Relaxed point defects in CdInTeSb (Pmm2)

Each is one defect in a periodic cell, named by the atoms that it adds and removes. Nearby atoms may have rearranged, and its site needn't be the most stable one. Unless it was free, the lattice is the bulk crystal's, which may come from another functional.

One Te vacancy (Cd12In12Sb12Te11, charge +2), relaxed in r2SCAN:
47
Lattice="-9.3919 0 6.5224 9.3919 0 6.5224 0 13.8993 0" pbc="T T T"
Te 0.005 6.964 1.661
Te -0.001 11.569 1.664
In -2.386 6.999 3.313
In 2.399 7.002 3.309
In -2.395 11.531 3.311
In 2.391 11.534 3.312
In -2.878 2.312 3.669
In 2.888 2.322 3.673
Sb -6.959 4.642 4.909
Sb 6.967 4.641 4.922
Sb -2.328 4.701 4.917
Sb 2.34 4.71 4.924
Sb -2.325 9.267 4.932
Sb 2.328 9.267 4.931
Sb -2.336 13.825 4.922
Sb 2.334 13.831 4.92
Sb -6.964 13.894 4.921
Sb 6.963 13.891 4.91
Cd -4.709 9.264 6.325
Cd 4.714 9.271 6.323
Cd -0.001 0.014 6.427
Cd 0.004 4.616 6.428
Cd 0.002 9.268 6.444
Cd -4.656 4.692 6.466
Cd 4.662 4.699 6.479
Cd -4.659 13.834 6.475
Cd 4.661 13.842 6.471
Te -4.565 2.316 8.136
Te 0.001 2.315 8.139
Te 4.57 2.316 8.14
Te 0.002 6.931 8.143
Te -4.679 6.999 8.132
Te 4.692 7.011 8.136
Te -4.685 11.524 8.134
Te 4.685 11.533 8.132
Te 0.004 11.602 8.146
In 2.357 6.968 9.848
In -2.353 11.565 9.849
In -2.253 2.321 9.9
In 2.254 2.313 9.898
In -2.351 6.961 9.854
In 2.358 11.571 9.855
Sb -2.313 9.265 11.429
Sb 2.319 9.267 11.432
Cd 0.008 5.072 12.599
Cd -0.004 13.453 12.595
Cd 0.002 9.269 12.96

One Te vacancy (Cd12In12Sb12Te11, charge -2), relaxed in r2SCAN:
47
Lattice="-9.3919 0 6.5224 9.3919 0 6.5224 0 13.8993 0" pbc="T T T"
Te 0.012 6.965 1.742
Te -0.002 11.563 1.742
In -1.754 2.243 2.595
In 1.753 2.396 2.592
In -2.371 6.837 3.499
In 2.382 6.865 3.506
In -2.377 11.665 3.499
In 2.377 11.696 3.5
Sb 2.297 0.288 4.744
Sb -2.295 4.344 4.746
Sb -2.308 0.23 4.787
Sb 2.315 4.398 4.792
Sb -6.973 0.046 5.011
Sb 6.961 0.048 5.006
Sb -6.956 4.595 5.007
Sb 6.977 4.587 4.998
Sb -7.031 9.265 4.988
Sb -2.36 9.255 4.96
Sb 2.362 9.28 4.96
Sb 7.038 9.267 4.991
Cd -0.009 4.657 6.312
Cd 0.012 13.868 6.312
Cd -4.532 0.105 6.436
Cd 4.506 0.102 6.412
Cd -4.505 4.534 6.415
Cd 4.545 4.521 6.441
Cd -4.674 9.265 6.513
Cd 0.001 9.269 6.457
Cd 4.676 9.27 6.512
Te 0.007 2.313 8.141
Te -4.672 2.331 8.24
Te -4.677 6.9 8.192
Te -0.004 6.92 8.204
Te 4.688 6.905 8.193
Te -4.679 11.627 8.198
Te 0.006 11.614 8.208
Te 4.679 11.633 8.193
Te 4.678 2.299 8.252
In -2.309 2.313 9.836
In 2.315 2.321 9.851
In -2.362 6.927 9.943
In 2.362 6.925 9.933
In -2.358 11.611 9.943
In 2.362 11.611 9.947
Cd 0.01 4.899 12.803
Cd -0.011 13.638 12.813
Cd 0.005 9.266 13.008

One Sb vacancy (Cd12In12Sb11Te12, charge +3), relaxed in r2SCAN:
47
Lattice="-9.3919 0 6.5224 9.3919 0 6.5224 0 13.8993 0" pbc="T T T"
Te -0.032 2.288 1.577
Te 0.03 6.943 1.646
Te -0.045 11.592 1.56
In 2.359 2.939 2.899
In 2.337 10.964 2.899
In -2.353 6.955 3.278
In -2.331 2.414 3.389
In 2.347 6.953 3.386
In -2.337 11.495 3.385
Sb -2.31 0.004 4.812
Sb -7.044 0 4.901
Sb -7.049 4.651 4.921
Sb -2.371 4.708 4.925
Sb 7.069 4.694 4.923
Sb -7.038 9.248 4.922
Sb -2.376 9.204 4.924
Sb 7.064 9.188 4.923
Sb 2.35 4.661 5.032
Sb 2.346 9.246 5.033
Cd -4.675 0 6.289
Cd -4.714 4.683 6.389
Cd -0.069 4.659 6.405
Cd 4.769 4.666 6.406
Cd -4.709 9.239 6.403
Cd -0.076 9.234 6.405
Cd 4.765 9.238 6.407
Cd 5.217 0.007 6.859
Cd -0.52 13.893 6.859
Te -4.653 2.299 8.086
Te 0.026 6.949 8.137
Te 4.671 6.95 8.141
Te -4.662 11.615 8.103
Te 0.007 2.384 8.191
Te 4.695 2.394 8.199
Te -4.725 6.955 8.17
Te 0.002 11.508 8.198
Te 4.691 11.513 8.191
In -2.342 6.941 9.798
In 2.346 2.33 9.92
In -2.358 2.404 9.905
In 2.348 6.95 9.869
In -2.362 11.483 9.913
In 2.35 11.569 9.92
Sb -2.383 13.896 11.333
Cd -0.021 13.897 12.815
Cd 0.013 4.663 12.921
Cd 0.016 9.21 12.906

One Sb vacancy (Cd12In12Sb11Te12, charge -1), relaxed in r2SCAN:
47
Lattice="-9.3919 0 6.5224 9.3919 0 6.5224 0 13.8993 0" pbc="T T T"
Te 0.065 2.287 1.638
Te 0.013 6.948 1.621
Te 0.022 11.597 1.612
In -2.246 2.413 3.295
In -2.347 6.951 3.29
In -2.284 11.492 3.281
In 2.347 6.952 3.5
In 2.404 1.619 3.707
In 2.312 12.272 3.681
Sb -2.338 -0.001 4.748
Sb 2.36 4.423 4.661
Sb 2.336 9.48 4.664
Sb -7.05 4.648 4.911
Sb -2.343 4.672 4.933
Sb 7.05 4.661 4.927
Sb -2.362 9.237 4.926
Sb 7.032 9.231 4.93
Sb -7.044 9.252 4.911
Sb -7.048 -0.001 4.99
Cd 0.137 4.705 6.25
Cd 4.579 4.683 6.261
Cd 0.11 9.217 6.254
Cd 4.556 9.202 6.257
Cd -4.703 4.62 6.423
Cd -4.706 9.285 6.439
Cd -4.601 13.897 6.404
Cd 5.185 0.016 6.755
Cd -0.484 13.887 6.755
Te -4.716 2.292 8.134
Te 0.033 2.384 8.133
Te -4.709 6.948 8.149
Te 4.684 6.946 8.099
Te 0.014 6.955 8.098
Te 4.664 11.52 8.142
Te -4.748 11.613 8.145
Te 4.693 2.395 8.168
Te 0.006 11.505 8.16
In -2.411 2.407 9.801
In -2.347 6.948 9.814
In 2.347 6.951 9.827
In -2.447 11.488 9.814
In 2.349 2.293 9.92
In 2.343 11.605 9.92
Sb -2.35 0.001 11.27
Cd -0.096 0.005 12.941
Cd -0.002 9.277 12.944
Cd 0.003 4.604 12.965

One Cd vacancy (Cd11In12Sb12Te12, charge -2), relaxed in r2SCAN:
47
Lattice="-9.3919 0 6.5224 9.3919 0 6.5224 0 13.8993 0" pbc="T T T"
Te 0.003 2.161 1.533
Te -0.001 11.742 1.532
Te 0.001 6.953 1.614
In -2.262 2.299 3.294
In 2.268 2.296 3.293
In -2.267 11.605 3.293
In 2.265 11.604 3.291
In -2.339 6.952 3.366
In 2.342 6.95 3.366
Sb -2.379 0.002 4.923
Sb 2.39 0 4.923
Sb -7.058 4.591 4.908
Sb -2.354 4.611 4.911
Sb 2.355 4.609 4.911
Sb -2.356 9.293 4.91
Sb 2.354 9.293 4.909
Sb 7.055 9.306 4.906
Cd -4.876 0.004 6.212
Cd 4.887 0.004 6.216
Cd 0.006 0 6.396
Cd -4.713 4.595 6.415
Cd 0.001 4.617 6.406
Cd 4.717 4.594 6.411
Cd -4.718 9.313 6.41
Cd -0.001 9.288 6.404
Cd 4.711 9.306 6.416
Te 4.712 2.268 8.15
Te -4.694 6.955 8.147
Te -4.71 11.638 8.147
Te 4.71 11.637 8.149
Te -4.707 2.266 8.15
Te 0.003 2.319 8.157
Te 4.694 6.948 8.151
Te 0.001 6.953 8.158
Te -0.002 11.581 8.158
In -2.369 2.181 9.923
In 2.372 2.191 9.92
In -2.353 6.95 9.91
In 2.351 6.95 9.914
In -2.374 11.708 9.92
In 2.371 11.721 9.922
Sb -2.329 4.59 11.425
Sb 2.329 9.313 11.424
Sb 1.961 0.009 11.622
Sb -1.952 13.892 11.621
Cd -0.001 4.55 12.989
Cd -0.002 9.358 12.985

One In vacancy (Cd12In11Sb12Te12, charge -3), relaxed in r2SCAN:
47
Lattice="-9.3919 0 6.5224 9.3919 0 6.5224 0 13.8993 0" pbc="T T T"
Te 0.046 2.319 1.728
Te 0.013 6.93 1.656
Te 0.016 11.603 1.656
In -2.309 2.318 3.277
In -2.339 6.911 3.362
In -2.339 11.623 3.359
In 2.35 11.783 3.548
In 2.341 6.753 3.55
Sb 2.338 0.465 4.606
Sb 2.356 4.172 4.607
Sb -2.311 0.03 4.944
Sb 7.002 0.03 4.948
Sb -2.313 4.605 4.947
Sb 7 4.606 4.943
Sb -7.046 9.269 4.932
Sb -2.359 9.267 4.917
Sb 2.348 9.269 4.867
Sb 7.052 9.267 4.917
Sb -7.047 0.018 4.984
Sb -7.047 4.621 4.986
Cd 0.193 0.023 6.292
Cd 4.489 0.016 6.284
Cd 0.199 4.613 6.28
Cd 4.497 4.619 6.295
Cd 0.027 9.272 6.402
Cd 4.667 9.266 6.404
Cd -4.643 0.109 6.465
Cd -4.645 4.531 6.468
Cd -4.693 9.267 6.46
Te 0.009 6.918 8.135
Te 4.684 6.919 8.145
Te 0.009 11.617 8.141
Te 4.681 11.616 8.143
Te -4.739 2.316 8.238
Te 0.014 2.32 8.16
Te 4.678 2.315 8.155
Te -4.712 6.932 8.182
Te -4.708 11.606 8.18
In -2.395 2.316 9.8
In 2.347 2.319 9.881
In -2.356 6.912 9.881
In 2.343 6.921 9.895
In -2.357 11.624 9.885
In 2.344 11.616 9.897
Cd -0.057 0.113 12.992
Cd -0.061 4.522 12.991
Cd -0.005 9.268 12.982

One In vacancy (Cd12In11Sb12Te12, charge -2, atomic moments summing to 0.5 μB), relaxed in r2SCAN:
47
Lattice="-9.3919 0 6.5224 9.3919 0 6.5224 0 13.8993 0" pbc="T T T"
Te 0.008 6.921 1.638
Te -0.005 11.614 1.648
Te 0.08 2.307 1.771
In -2.308 2.315 3.265
In -2.344 6.925 3.346
In -2.358 11.622 3.36
In 2.348 6.751 3.462
In 2.342 11.783 3.463
Sb 2.345 0.425 4.738
Sb 2.343 4.212 4.741
Sb -2.359 0.038 4.932
Sb 7.039 0.033 4.917
Sb -2.351 4.608 4.914
Sb 7.05 4.6 4.932
Sb -7.044 9.268 4.921
Sb -2.364 9.268 4.911
Sb 2.346 9.267 4.851
Sb 7.058 9.266 4.91
Sb -7.053 0.014 4.978
Sb -7.042 4.624 4.982
Cd 0.091 0.035 6.309
Cd 4.606 0.049 6.321
Cd 0.079 4.58 6.32
Cd 4.601 4.602 6.311
Cd 0.023 9.269 6.389
Cd 4.67 9.267 6.387
Cd -4.674 0.137 6.483
Cd -4.655 4.516 6.477
Cd -4.699 9.266 6.451
Te 0.023 6.917 8.118
Te 4.679 6.923 8.125
Te 0.016 11.613 8.125
Te 4.674 11.615 8.122
Te 0.013 2.31 8.168
Te 4.678 2.322 8.165
Te -4.693 6.923 8.171
Te -4.703 11.616 8.163
Te -4.775 2.331 8.282
In -2.396 2.322 9.787
In 2.346 2.32 9.896
In -2.338 6.913 9.88
In 2.346 6.921 9.888
In -2.352 11.613 9.872
In 2.347 11.615 9.889
Cd -0.046 0.128 13.003
Cd -0.03 4.495 13.009
Cd 0.002 9.271 12.972

One interstitial Te atom (Cd12In12Sb12Te13, charge -2), loosely relaxed in r2SCAN:
49
Lattice="-9.3919 0 6.5224 9.3919 0 6.5224 0 13.8993 0" pbc="T T T"
Cd -0.001 4.559 0.061
Te 0.084 7.043 1.551
Te 0.067 11.588 1.631
Te -0.598 2.399 1.894
In -2.312 6.981 3.205
In -2.306 11.69 3.307
In 1.921 2.229 3.367
In 2.303 6.968 3.397
In 2.316 11.604 3.438
In -2.708 2.483 3.682
Sb -2.402 9.299 4.793
Sb 2.329 4.576 4.857
Sb 7.079 9.302 4.924
Sb -2.491 0.001 5.01
Sb 7.192 0.124 5.004
Sb 7.087 4.727 5.035
Sb -2.412 4.902 5.036
Sb 2.314 9.26 4.994
Sb 2.24 0.001 5.053
Sb -7.034 4.399 5.068
Cd -4.968 13.459 6.183
Cd 4.732 0.091 6.319
Cd -0.118 9.132 6.334
Cd 0.004 4.619 6.393
Cd 4.661 4.596 6.39
Cd 4.723 9.155 6.368
Cd -4.683 9.283 6.387
Cd -0.13 0.01 6.531
Cd -9.214 0.14 6.59
Cd -4.724 4.799 6.582
Te -6.729 1.522 7.356
Te -3.577 2.465 7.675
Te 4.855 11.553 7.948
Te -0.156 11.444 8.046
Te 4.626 6.894 8.142
Te 4.635 2.332 8.191
Te 0.187 2.363 8.199
Te 0.018 6.905 8.177
Te -4.708 7.067 8.265
Te -4.719 11.509 8.265
In 2.391 11.28 9.448
In 2.398 2.084 9.928
In -2.298 6.976 9.9
In -2.127 2.456 9.951
In 2.341 6.71 9.984
In -2.324 11.688 9.961
Sb 2.137 13.443 11.084
Sb 2.408 9.176 11.326
Cd 0.092 9.359 12.827

One interstitial Sb atom (Cd12In12Sb13Te12, charge +1), relaxed in r2SCAN:
49
Lattice="-9.3919 0 6.5224 9.3919 0 6.5224 0 13.8993 0" pbc="T T T"
Te 0.017 2.345 1.54
Te 0.008 11.594 1.472
Te 0.014 6.981 1.573
In -2.512 2.395 3.043
In 2.559 2.414 3.027
In -2.338 11.431 3.119
In 2.339 11.436 3.132
In -2.292 6.937 3.3
In 2.319 6.957 3.296
Sb -2.469 13.869 4.482
Sb 2.498 13.886 4.473
Sb -2.305 4.59 4.797
Sb 2.342 4.603 4.785
Sb -2.334 9.259 4.859
Sb 2.336 9.265 4.871
Sb -6.925 0.023 4.987
Sb 6.955 0.012 4.986
Sb -6.981 4.772 5.031
Sb 6.997 4.766 5.032
Sb -7.001 9.217 4.956
Sb 7.015 9.203 4.964
Sb 0.016 1.104 5.165
Cd 0.022 4.424 6.326
Cd -4.567 4.831 6.349
Cd -0.004 9.258 6.35
Cd -4.529 0.012 6.439
Cd 4.549 0.015 6.426
Cd 4.591 4.814 6.359
Cd -4.641 9.226 6.382
Cd 4.65 9.204 6.386
Cd 0.011 0.024 7.619
Te -4.43 2.433 7.984
Te 4.48 2.42 7.99
Te 0.009 6.903 8.057
Te -4.608 11.559 8.09
Te 4.615 11.555 8.073
Te -4.647 7.004 8.188
Te 4.669 6.987 8.195
Te 0.001 11.337 8.438
Te 0.021 2.663 8.679
In -2.281 6.958 9.83
In 2.299 6.964 9.831
In -2.446 11.547 10.015
In 2.46 11.561 10.005
In -2.462 2.421 10.095
In 2.5 2.428 10.091
Cd 0.017 0.078 12.839
Cd 0.008 4.648 12.913
Cd 0.01 9.256 12.862

One interstitial Sb atom (Cd12In12Sb13Te12, charge -1), loosely relaxed in r2SCAN:
49
Lattice="-9.3919 0 6.5224 9.3919 0 6.5224 0 13.8993 0" pbc="T T T"
Cd 0.043 4.553 0.053
Te 0.111 7.024 1.547
Te -0.251 2.218 1.726
Te -0.049 11.577 1.661
In -2.301 7.044 3.11
In 2.216 2.227 3.365
In -2.524 2.312 3.438
In 2.301 6.897 3.434
In 2.245 11.557 3.429
In -2.403 11.66 3.39
Sb -2.219 4.793 4.708
Sb -2.447 9.252 4.818
Sb 2.323 4.546 4.946
Sb -2.527 0.01 5.045
Sb 2.281 9.226 4.979
Sb 6.998 9.243 4.979
Sb 6.964 13.844 4.964
Sb 2.202 13.863 5.016
Sb -6.952 4.467 5.126
Sb 7.11 4.669 5.066
Cd -4.485 5.104 6.26
Cd -4.786 9.246 6.328
Cd -0.139 9.16 6.32
Cd -0.025 4.585 6.449
Cd 4.681 4.619 6.413
Cd 4.639 9.231 6.441
Cd -4.967 13.535 6.383
Cd 4.591 13.861 6.414
Cd -0.141 0.043 6.503
Sb -5.996 2.058 7.411
Te -3.35 2.795 7.64
Te -0.218 11.479 8.032
Te 4.652 2.287 8.148
Te -0.11 6.92 8.132
Te 4.617 6.912 8.14
Te 4.659 11.554 8.138
Te -4.794 11.422 8.241
Te 0.186 2.324 8.281
Te -4.73 7.066 8.26
In 2.168 11.385 9.643
In 2.23 6.701 9.91
In -2.358 6.924 9.928
In -2.418 11.535 9.905
In 2.455 2.186 9.989
In -2.139 2.332 10.079
Sb 2.294 9.161 11.318
Sb 2.184 13.605 11.267
Cd 0.019 9.356 12.866
Cd -0.045 13.873 12.937

One interstitial Sb atom (Cd12In12Sb13Te12, charge -3), relaxed in r2SCAN:
49
Lattice="-9.3919 0 6.5224 9.3919 0 6.5224 0 13.8993 0" pbc="T T T"
Te -0.324 2.472 1.673
Te 0.055 6.973 1.662
Te -0.353 11.344 1.721
In 2.381 2.076 3.33
In -2.369 6.959 3.251
In 2.32 11.831 3.326
In -2.479 2.404 3.419
In 2.346 6.95 3.432
In -2.517 11.492 3.463
Sb 2.349 4.512 4.811
Sb 2.347 9.391 4.807
Sb -2.425 0.012 4.924
Sb -7.05 4.571 4.926
Sb -2.38 4.742 4.935
Sb 7.079 9.151 4.932
Sb -7.031 9.339 4.916
Sb 7.114 4.757 4.972
Sb -2.414 9.147 4.97
Sb 2.355 0 5.347
Cd 0.023 4.667 6.311
Cd 4.682 4.666 6.304
Cd 0.016 9.226 6.305
Cd 4.673 9.217 6.304
Cd -4.697 4.671 6.424
Cd -4.707 0.082 6.473
Cd -4.717 9.227 6.485
Cd -0.125 13.896 6.51
Cd 4.829 13.895 6.527
Sb -7.036 0.012 7.979
Te -0.037 2.418 8.09
Te 4.712 2.424 8.096
Te 0.078 6.947 8.119
Te 4.626 6.943 8.118
Te -0.037 11.473 8.089
Te 4.741 11.464 8.084
Te -4.332 2.55 8.247
Te -4.755 6.932 8.182
Te -4.382 11.43 8.206
In 2.334 2.341 9.705
In 2.349 11.559 9.678
In -2.328 6.938 9.765
In -2.173 2.409 9.991
In 2.353 6.951 9.968
In -2.224 11.5 9.953
Sb 2.334 13.89 11.13
Sb -2.267 13.892 11.458
Cd 0.01 9.224 12.935
Cd 0.024 4.683 13.008
Cd 0.01 13.817 13.017

One interstitial Sb atom (Cd12In12Sb13Te12, charge +2, atomic moments summing to 0.5 μB), relaxed in r2SCAN:
49
Lattice="-9.3919 0 6.5224 9.3919 0 6.5224 0 13.8993 0" pbc="T T T"
Te 0.013 11.59 1.494
Te 0.015 2.332 1.581
Te 0.01 6.988 1.597
In -2.536 2.413 3.104
In 2.564 2.399 3.105
In -2.282 11.458 3.194
In 2.292 11.462 3.212
In -2.317 6.96 3.302
In 2.345 6.957 3.285
Sb -2.463 13.882 4.637
Sb 2.45 13.885 4.665
Sb -2.325 4.622 4.83
Sb 2.368 4.623 4.813
Sb -6.969 0.001 4.949
Sb -7.003 9.21 4.946
Sb 2.368 9.247 4.887
Sb -2.364 9.26 4.891
Sb 6.983 13.89 4.939
Sb -0.012 1.356 5.033
Sb -7.027 4.725 4.971
Sb 7.058 4.715 4.97
Sb 7.027 9.201 4.95
Cd 0.029 4.643 6.32
Cd -4.636 4.794 6.329
Cd 4.668 4.787 6.327
Cd 0.003 9.206 6.292
Cd 4.682 9.235 6.404
Cd -4.673 9.263 6.419
Cd -4.646 0.011 6.487
Cd 4.662 0.007 6.486
Cd 0.02 13.825 7.432
Te -4.489 2.421 8.005
Te 4.523 2.416 8.004
Te 0.015 6.941 8.098
Te -4.671 11.581 8.141
Te 4.68 11.561 8.121
Te -4.658 6.985 8.156
Te 4.69 6.972 8.161
Te 0.011 11.305 8.363
Te 0.024 2.554 8.468
In -2.314 6.952 9.825
In 2.342 6.959 9.824
In -2.427 2.374 10.021
In 2.466 2.382 10.028
In -2.438 11.524 9.974
In 2.463 11.537 9.977
Cd 0.003 0.067 12.865
Cd 0.014 9.243 12.861
Cd 0.016 4.667 12.952

One interstitial Sb atom (Cd12In12Sb13Te12, charge -2, atomic moments summing to 0.6 μB), relaxed in r2SCAN:
49
Lattice="-9.3919 0 6.5224 9.3919 0 6.5224 0 13.8993 0" pbc="T T T"
Te -0.314 2.475 1.666
Te 0.049 6.973 1.681
Te -0.351 11.348 1.724
In 2.366 2.186 3.231
In 2.329 11.712 3.234
In -2.366 6.958 3.274
In -2.493 2.407 3.398
In 2.346 6.946 3.437
In -2.539 11.495 3.451
Sb 2.344 4.525 4.834
Sb 2.352 9.369 4.833
Sb -2.405 0.016 4.897
Sb -2.372 4.725 4.94
Sb 7.069 9.176 4.937
Sb -7.047 4.612 4.96
Sb 7.104 4.741 4.971
Sb -2.408 9.164 4.974
Sb -7.034 9.291 4.959
Sb 2.35 -0.001 5.128
Cd 0.019 4.644 6.344
Cd 4.682 4.641 6.326
Cd 4.678 9.247 6.341
Cd 0.014 9.258 6.328
Cd -0.081 0.001 6.433
Cd -4.682 4.681 6.433
Cd 4.78 13.893 6.437
Cd -4.629 0.077 6.505
Cd -4.702 9.203 6.491
Cd 9.319 13.816 6.518
Sb -7.043 0 7.927
Te 0.023 2.37 8.111
Te 4.671 2.374 8.105
Te 4.641 6.942 8.119
Te 0.058 6.954 8.12
Te 0.028 11.524 8.109
Te 4.682 11.52 8.107
Te -4.345 2.539 8.245
Te -4.748 6.927 8.204
Te -4.381 11.431 8.195
In 2.35 2.367 9.798
In -2.329 6.945 9.792
In 2.351 11.535 9.794
In 2.35 6.951 9.933
In -2.2 11.499 9.927
In -2.153 2.409 9.971
Sb 2.339 0.001 11.24
Sb -2.289 13.891 11.421
Cd -0.009 9.212 12.947
Cd 0.008 4.701 13.006

Sb in place of one Cd atom (Cd11In12Sb13Te12, charge +3), relaxed in r2SCAN:
48
Lattice="-9.3919 0 6.5224 9.3919 0 6.5224 0 13.8993 0" pbc="T T T"
Te -0.001 2.27 1.6
Te -0.001 6.952 1.623
Te 0.005 11.63 1.598
In -2.378 6.946 3.286
In 2.377 6.953 3.284
In -2.465 2.308 3.37
In 2.463 2.314 3.379
In -2.465 11.587 3.376
In 2.465 11.59 3.372
Sb -2.378 0.001 4.923
Sb 2.373 -0.001 4.923
Sb 6.946 0.004 4.902
Sb -2.303 4.643 4.869
Sb 2.306 4.652 4.873
Sb -2.305 9.251 4.87
Sb 2.304 9.254 4.872
Sb -6.943 13.893 4.9
Sb -7.005 4.667 4.972
Sb 7.004 4.673 4.969
Sb -7.003 9.222 4.967
Sb 7.004 9.235 4.971
Cd -0.003 0.002 6.401
Cd -4.62 4.631 6.396
Cd 4.623 4.645 6.397
Cd 0 4.668 6.416
Cd -0.001 9.232 6.415
Cd -4.623 9.255 6.397
Cd 4.621 9.268 6.398
Cd -4.638 0.002 6.561
Cd 4.635 0 6.555
Te 0.005 2.315 8.13
Te -4.659 6.945 8.12
Te 4.661 6.954 8.121
Te -0.003 11.585 8.128
Te -4.619 2.335 8.182
Te 4.622 2.339 8.172
Te -0.001 6.95 8.17
Te -4.621 11.559 8.172
Te 4.62 11.566 8.181
In -2.266 2.431 9.876
In 2.278 2.424 9.877
In 2.353 6.944 9.857
In -2.355 6.954 9.861
In -2.276 11.476 9.875
In 2.267 11.465 9.874
Sb 0.003 0 12.917
Cd -0.001 4.707 12.86
Cd 0.002 9.196 12.855

Cd in place of one Te atom (Cd13In12Sb12Te11, charge +4), relaxed in r2SCAN:
48
Lattice="-9.3919 0 6.5224 9.3919 0 6.5224 0 13.8993 0" pbc="T T T"
Te 0.032 6.94 1.674
Te 0.027 11.577 1.68
In -2.338 7.012 3.327
In 2.418 7.011 3.324
In -2.354 11.502 3.325
In 2.402 11.531 3.343
In 2.877 2.322 3.682
In -2.798 2.3 3.801
Sb -6.913 4.685 4.943
Sb -2.282 4.731 4.941
Sb 2.342 4.714 4.917
Sb -7.007 9.271 4.932
Sb 2.323 9.265 4.947
Sb 2.345 13.833 4.926
Sb -6.908 13.85 4.942
Sb -2.285 9.258 4.957
Sb -2.292 13.775 4.955
Sb 7.111 9.28 5.103
Cd 0.033 4.651 6.446
Cd -4.651 9.269 6.354
Cd 4.658 9.264 6.377
Cd 0.031 13.878 6.446
Cd 6.764 2.347 6.463
Cd -4.598 4.7 6.478
Cd 4.63 4.758 6.471
Cd -9.266 9.26 6.506
Cd 0.017 9.262 6.481
Cd -4.605 13.812 6.495
Cd 4.64 13.794 6.475
Te -4.609 2.312 8.104
Te 0.078 2.315 8.098
Te 0.026 6.935 8.195
Te -4.639 6.998 8.164
Te 4.736 7.007 8.161
Te -4.655 11.523 8.185
Te 4.73 11.532 8.152
Te 0.025 11.595 8.188
Te 4.573 2.318 8.277
In -2.243 2.322 9.692
In -2.321 7.176 9.816
In -2.323 11.393 9.823
In 2.397 6.988 9.862
In 2.395 11.551 9.856
In 2.115 2.317 10.076
Sb -2.368 0.019 11.378
Sb -2.381 4.642 11.352
Cd 0.047 5.069 12.616
Cd 0.057 13.443 12.622

Cd in place of one Te atom (Cd13In12Sb12Te11, charge -2), loosely relaxed in r2SCAN:
48
Lattice="-9.3919 0 6.5224 9.3919 0 6.5224 0 13.8993 0" pbc="T T T"
Cd 0.001 9.262 0.004
Cd -0.007 2.322 1.304
Te 0.016 6.801 1.603
Te -0.01 11.724 1.612
In -2.026 2.243 3.205
In 2.012 2.36 3.202
In -2.282 6.858 3.425
In 2.302 6.893 3.432
In -2.298 11.626 3.437
In 2.293 11.661 3.434
Sb -6.965 0.02 4.904
Sb -6.899 4.647 4.856
Sb 6.963 4.62 4.901
Sb -2.311 9.242 4.925
Sb -7.07 9.273 4.947
Sb 2.315 9.276 4.929
Sb 7.072 9.262 4.944
Sb 6.897 13.896 4.861
Sb -2.386 0.042 4.994
Sb 2.356 0.103 4.959
Sb -2.342 4.516 4.952
Sb 2.395 4.571 4.981
Cd 0.016 4.669 6.408
Cd -4.688 9.268 6.377
Cd 4.693 9.266 6.377
Cd -0.002 13.859 6.412
Cd -4.683 0.04 6.525
Cd 4.636 0.006 6.514
Cd -4.63 4.616 6.494
Cd 4.683 4.59 6.527
Cd 0.001 9.262 6.479
Te -4.76 2.339 8.227
Te -0.001 2.313 8.167
Te 4.755 2.291 8.24
Te 0.005 6.949 8.215
Te -4.76 6.985 8.167
Te 4.778 6.986 8.167
Te -4.766 11.547 8.17
Te 4.76 11.541 8.181
Te -0.003 11.575 8.215
In -2.387 2.32 9.802
In 2.379 2.321 9.807
In -2.401 6.947 9.879
In 2.41 6.976 9.861
In -2.403 11.562 9.87
In 2.394 11.589 9.887
Cd -0.051 0.092 12.606
Cd 0.049 4.513 12.598

Cd in place of one Te atom (Cd13In12Sb12Te11, charge +1, atomic moments summing to 0.5 μB), loosely relaxed in r2SCAN:
48
Lattice="-9.3919 0 6.5224 9.3919 0 6.5224 0 13.8993 0" pbc="T T T"
Cd -0.858 2.326 0.753
Te -0.007 6.949 1.668
Te -0.026 11.562 1.664
In -2.386 2.263 3.145
In 2.379 7.015 3.319
In 2.367 11.555 3.312
In -2.379 6.911 3.383
In -2.39 11.578 3.387
In 2.755 2.345 3.6
Sb -2.362 4.529 4.837
Sb -6.994 0.011 4.935
Sb -2.38 0.038 4.871
Sb -6.97 4.65 4.9
Sb 2.293 4.72 4.925
Sb -2.357 9.246 4.918
Sb -7.055 9.269 4.938
Sb 2.328 9.287 4.944
Sb 2.27 13.858 4.904
Sb 6.949 0.012 4.953
Sb 6.983 4.632 4.976
Sb 7.042 9.267 4.961
Cd -0.085 0.004 6.413
Cd -4.639 4.649 6.409
Cd -0.082 4.637 6.4
Cd -4.694 9.267 6.403
Cd -0.031 9.272 6.428
Cd 4.679 9.28 6.413
Cd -4.659 13.88 6.44
Cd 4.59 0.003 6.459
Cd 4.618 4.638 6.472
Te -0.034 2.323 8.138
Te -4.681 6.954 8.145
Te -4.601 2.326 8.151
Te 4.503 2.313 8.169
Te -0.016 6.94 8.163
Te 4.691 6.976 8.151
Te -4.675 11.568 8.156
Te -0.009 11.599 8.168
Te 4.677 11.579 8.158
In -2.282 2.33 9.895
In 2.238 2.322 9.894
In -2.352 6.967 9.889
In 2.346 6.975 9.859
In -2.342 11.563 9.892
In 2.345 11.582 9.886
Cd 0.008 13.596 12.733
Cd 0.061 4.891 12.752
Cd 0.002 9.249 12.955
